Relaxed structures: F-43m AlP(110) on P21/m Bi2In4S9(001)

2 cells of AlP(110) on 1 of Bi2In4S9(001), with [1-10] along [010]; the film is strained by +1.8% and +1.6% in the plane and −0.9% along its normal. The learned potential PET-MAD placed the film on the substrate, for up to three pairs of terminations. DFT then relaxed up to 6 Å on each side of the interface, with the rest of the substrate held and the rest of the film rigid, and the same atoms of each slab alone.

The interface (20 Al, 8 Bi, 16 In, 20 P and 36 S atoms), relaxed in r2SCAN+rVV10:
100
Lattice="3.9248 0 0 0 11.127 0 0 0 64" pbc="T T F"
S 2.934 2.212 6.968
S 0.987 8.761 7.483
In 0.974 3.622 7.85
S 2.939 5.414 8.266
Bi 0.988 0.069 8.383
In 2.947 7.975 9.084
S 2.95 10.498 10.042
S 0.979 2.996 10.326
S 0.984 7.207 10.632
In 2.941 4.548 10.711
Bi 0.981 10.96 12.757
S 2.944 1.674 13.102
S 2.944 5.205 13.088
In 0.981 6.854 13.13
S 2.944 8.853 13.48
S 0.981 10.969 15.345
In 2.944 1.841 15.695
S 0.981 3.49 15.738
S 0.981 7.021 15.723
Bi 2.944 8.863 16.068
In 0.981 4.766 17.822
S 2.944 0.719 17.941
S 2.944 6.057 18.611
In 0.981 0.733 19.548
S 0.981 9.226 19.464
S 0.981 3.285 19.936
In 2.944 4.758 20.96
Bi 2.944 8.914 21.265
S 2.944 0.433 21.44
S 0.981 6.323 21.782
S 2.944 3.588 23.241
S 0.981 9.478 23.583
Bi 0.981 0.997 23.758
In 0.981 5.153 24.064
S 2.944 6.626 25.088
In 2.944 9.178 25.476
S 2.944 0.685 25.559
S 0.981 3.854 26.413
S 0.981 9.192 27.082
In 2.944 5.145 27.201
Bi 0.981 1.049 28.955
S 2.944 2.89 29.301
S 2.944 6.421 29.286
In 0.981 8.07 29.328
S 2.944 10.069 29.678
S 0.981 1.058 31.544
In 2.944 3.057 31.894
S 0.981 4.706 31.936
S 0.981 8.237 31.921
Bi 2.944 10.078 32.267
In 0.875 6.039 34.001
S 3.068 1.908 34.123
S 2.837 7.184 34.901
S 1.37 10.379 35.339
In 1.135 1.849 35.675
S 0.805 4.352 36.068
Bi 3.254 9.822 37.084
In 2.626 5.429 37.456
S 3.56 1.354 37.697
S 0.531 7.11 37.941
Al 0.216 2.574 39.61
P 2.216 3.96 39.596
P 2.238 9.484 39.766
Al 0.296 8.149 39.938
P 0.305 1.19 41.546
Al 2.221 5.287 41.59
Al 2.269 10.95 41.583
P 0.261 6.632 41.698
Al 0.283 2.548 43.507
P 2.243 3.908 43.522
Al 0.276 8.131 43.541
P 2.241 9.515 43.504
P 0.281 1.146 45.436
Al 2.242 5.336 45.435
P 0.281 6.709 45.436
Al 2.242 10.899 45.435
Al 0.28 2.554 47.351
P 2.243 3.928 47.352
Al 0.28 8.117 47.351
P 2.243 9.491 47.352
P 0.281 1.146 49.267
Al 2.242 5.336 49.266
P 0.281 6.709 49.267
Al 2.242 10.899 49.266
Al 0.28 2.554 51.181
P 2.243 3.928 51.182
Al 0.28 8.117 51.181
P 2.243 9.491 51.182
P 0.283 1.169 53.11
Al 2.245 5.35 53.073
P 0.283 6.733 53.11
Al 2.245 10.914 53.073
P 2.249 3.925 55
P 2.249 9.489 55
Al 0.288 2.558 55.081
Al 0.288 8.122 55.081
Al 2.246 0.179 56.472
Al 2.246 5.742 56.472
P 0.285 1.27 57.066
P 0.285 6.834 57.066

The strained slab of F-43m AlP(110) alone (20 Al and 20 P atoms), relaxed in r2SCAN+rVV10:
40
Lattice="3.9248 0 0 0 11.127 0 0 0 30.72" pbc="T T F"
P 2.243 4.054 6.603
P 2.247 9.616 6.603
Al 0.279 2.962 7.197
Al 0.283 8.523 7.197
Al 2.247 5.339 8.588
Al 2.246 10.903 8.588
P 0.283 1.145 8.667
P 0.284 6.707 8.667
Al 0.278 2.567 10.596
P 2.24 3.95 10.558
Al 0.279 8.129 10.597
P 2.242 9.513 10.56
P 0.277 1.144 12.488
Al 2.238 5.334 12.487
P 0.277 6.707 12.488
Al 2.238 10.897 12.487
Al 0.276 2.552 14.402
P 2.24 3.925 14.403
Al 0.276 8.115 14.402
P 2.24 9.489 14.403
P 0.277 1.144 16.319
Al 2.238 5.334 16.317
P 0.277 6.707 16.319
Al 2.238 10.897 16.317
Al 0.276 2.552 18.233
P 2.24 3.925 18.234
Al 0.276 8.115 18.233
P 2.24 9.489 18.234
Al 2.242 5.348 20.125
Al 2.242 10.912 20.125
P 0.28 1.167 20.161
P 0.28 6.73 20.161
Al 0.284 2.556 22.132
P 2.245 3.923 22.052
Al 0.284 8.12 22.132
P 2.245 9.486 22.052
Al 2.242 0.177 23.523
Al 2.242 5.74 23.523
P 0.282 1.268 24.117
P 0.282 6.832 24.117

The interface (20 Al, 8 Bi, 16 In, 20 P and 36 S atoms), relaxed in r2SCAN+rVV10:
100
Lattice="3.9248 0 0 0 11.127 0 0 0 64" pbc="T T F"
S 2.253 0.038 6.525
S 3.44 3.932 6.947
In 1.527 2.415 6.971
In 0.333 10.594 8.174
S 0.827 8.088 8.284
S 0.979 1.736 9.316
In 3.086 3.481 9.793
Bi 2.799 7.756 10.127
S 2.897 10.298 10.359
S 1.104 5.033 10.483
S 2.944 2.372 12.1
S 0.981 8.262 12.442
Bi 0.981 10.908 12.617
In 0.981 3.938 12.923
S 2.944 5.41 13.947
In 2.944 7.962 14.335
S 2.944 10.596 14.418
S 0.981 2.639 15.271
S 0.981 7.976 15.941
In 2.944 3.929 16.06
Bi 0.981 10.96 17.814
S 2.944 5.205 18.145
S 2.944 1.674 18.16
In 0.981 6.854 18.187
S 2.944 8.853 18.537
S 0.981 10.969 20.403
In 2.944 1.841 20.753
S 0.981 3.49 20.795
S 0.981 7.021 20.78
Bi 2.944 8.863 21.125
In 0.981 4.766 22.879
S 2.944 0.719 22.998
S 2.944 6.057 23.668
S 0.981 9.226 24.521
In 0.981 0.733 24.605
S 0.981 3.285 24.993
In 2.944 4.758 26.017
Bi 2.944 8.914 26.323
S 2.944 0.433 26.498
S 0.981 6.323 26.84
S 2.944 3.588 28.298
S 0.981 9.478 28.64
Bi 0.981 0.997 28.816
In 0.981 5.153 29.121
S 2.944 6.626 30.145
In 2.944 9.178 30.533
S 2.944 0.685 30.617
S 0.981 3.854 31.47
S 0.981 9.192 32.14
In 2.944 5.145 32.259
S 2.95 6.325 34.336
In 0.99 8.005 34.279
S 2.936 10.057 35.01
Bi 0.976 0.883 35.429
S 2.935 2.77 35.837
S 0.977 7.574 36.766
Bi 2.938 9.086 37.661
S 0.976 0.133 37.997
In 2.93 3.392 38.203
S 0.968 4.906 38.305
P 2.93 7.541 40.112
Al 0.968 0.796 40.174
Al 0.968 6.216 40.175
P 2.93 2.07 40.321
Al 2.928 8.971 41.981
P 0.966 10.358 41.965
P 0.967 4.852 42.116
Al 2.929 3.518 42.17
Al 0.966 0.638 43.932
P 2.928 2.015 43.995
Al 0.966 6.276 43.995
P 2.928 7.642 43.965
Al 2.928 3.458 45.886
P 0.966 4.832 45.887
Al 2.928 9.022 45.886
P 0.966 10.395 45.887
Al 0.965 0.676 47.801
P 2.929 2.05 47.802
Al 0.965 6.24 47.801
P 2.929 7.614 47.802
Al 2.928 3.458 49.717
P 0.966 4.832 49.718
Al 2.928 9.022 49.717
P 0.966 10.395 49.718
Al 0.965 0.676 51.632
P 2.929 2.05 51.633
Al 0.965 6.24 51.632
P 2.929 7.614 51.633
Al 2.931 3.473 53.524
Al 2.931 9.036 53.524
P 0.969 4.855 53.56
P 0.969 10.418 53.56
Al 0.974 0.681 55.531
P 2.935 2.048 55.451
Al 0.974 6.244 55.531
P 2.935 7.611 55.451
Al 2.932 3.865 56.922
Al 2.932 9.428 56.922
P 0.971 4.956 57.516
P 0.971 10.52 57.516

The interface (20 Al, 8 Bi, 16 In, 20 P and 36 S atoms), relaxed in r2SCAN+rVV10:
100
Lattice="3.9248 0 0 0 11.127 0 0 0 69.12" pbc="T T F"
Bi 0.971 10.991 6.717
S 2.934 1.51 7.079
S 0.973 10.216 9.082
In 2.935 0.742 9.983
S 0.974 2.454 10.005
S 2.941 10.638 12.142
In 0.979 3.542 12.175
S 2.941 4.879 12.84
S 0.98 8.017 13.756
In 0.979 10.613 13.769
S 0.981 2.07 14.203
In 2.944 3.542 15.227
Bi 2.944 7.698 15.533
S 2.944 10.344 15.708
S 0.981 5.108 16.05
S 2.944 2.372 17.508
S 0.981 8.262 17.851
Bi 0.981 10.908 18.026
In 0.981 3.938 18.331
S 2.944 5.41 19.355
In 2.944 7.962 19.743
S 2.944 10.596 19.827
S 0.981 2.639 20.68
S 0.981 7.976 21.35
In 2.944 3.929 21.469
Bi 0.981 10.96 23.223
S 2.944 1.674 23.568
S 2.944 5.205 23.553
In 0.981 6.854 23.596
S 2.944 8.853 23.945
S 0.981 10.969 25.811
In 2.944 1.841 26.161
S 0.981 3.49 26.203
S 0.981 7.021 26.188
Bi 2.944 8.863 26.534
In 0.981 4.766 28.288
S 2.944 0.719 28.407
S 2.944 6.057 29.077
S 0.981 9.226 29.93
In 0.981 0.733 30.014
S 0.981 3.285 30.401
In 2.944 4.758 31.425
Bi 2.944 8.914 31.731
S 2.944 0.433 31.906
S 0.981 6.323 32.248
S 2.944 3.588 33.707
S 0.981 9.478 34.049
Bi 0.981 0.997 34.224
In 0.981 5.153 34.529
S 2.942 6.688 35.505
S 2.944 0.709 36.003
In 2.943 9.25 35.974
S 0.978 3.89 36.944
In 2.94 5.253 37.558
S 0.981 9.221 37.616
In 1.02 7.945 39.717
S 2.958 6.266 39.788
S 3.114 9.683 40.644
Bi 1.615 9.783 42.711
S 1.168 7.3 42.912
P 2.868 3.856 44.841
Al 0.933 7.876 45.067
P 2.9 9.285 45.123
Al 0.906 2.783 45.466
P 0.91 0.977 46.949
Al 2.864 5.094 46.863
P 0.899 6.456 46.943
Al 2.872 10.751 46.942
Al 0.909 7.915 48.836
P 2.872 9.303 48.844
Al 0.911 2.381 48.888
P 2.872 3.746 48.852
P 0.91 0.951 50.771
Al 2.871 5.141 50.77
P 0.91 6.514 50.771
Al 2.871 10.704 50.77
Al 0.908 2.359 52.686
P 2.872 3.733 52.687
Al 0.908 7.923 52.686
P 2.872 9.296 52.687
P 0.91 0.951 54.602
Al 2.871 5.141 54.601
P 0.91 6.514 54.602
Al 2.871 10.704 54.601
Al 0.908 2.359 56.516
P 2.872 3.733 56.517
Al 0.908 7.923 56.516
P 2.872 9.296 56.517
P 0.912 0.974 58.445
Al 2.874 5.155 58.408
P 0.912 6.538 58.445
Al 2.874 10.719 58.408
P 2.878 3.73 60.335
P 2.878 9.294 60.335
Al 0.917 2.363 60.416
Al 0.917 7.927 60.416
Al 2.875 5.547 61.807
Al 2.875 11.111 61.807
P 0.914 1.075 62.401
P 0.914 6.639 62.401
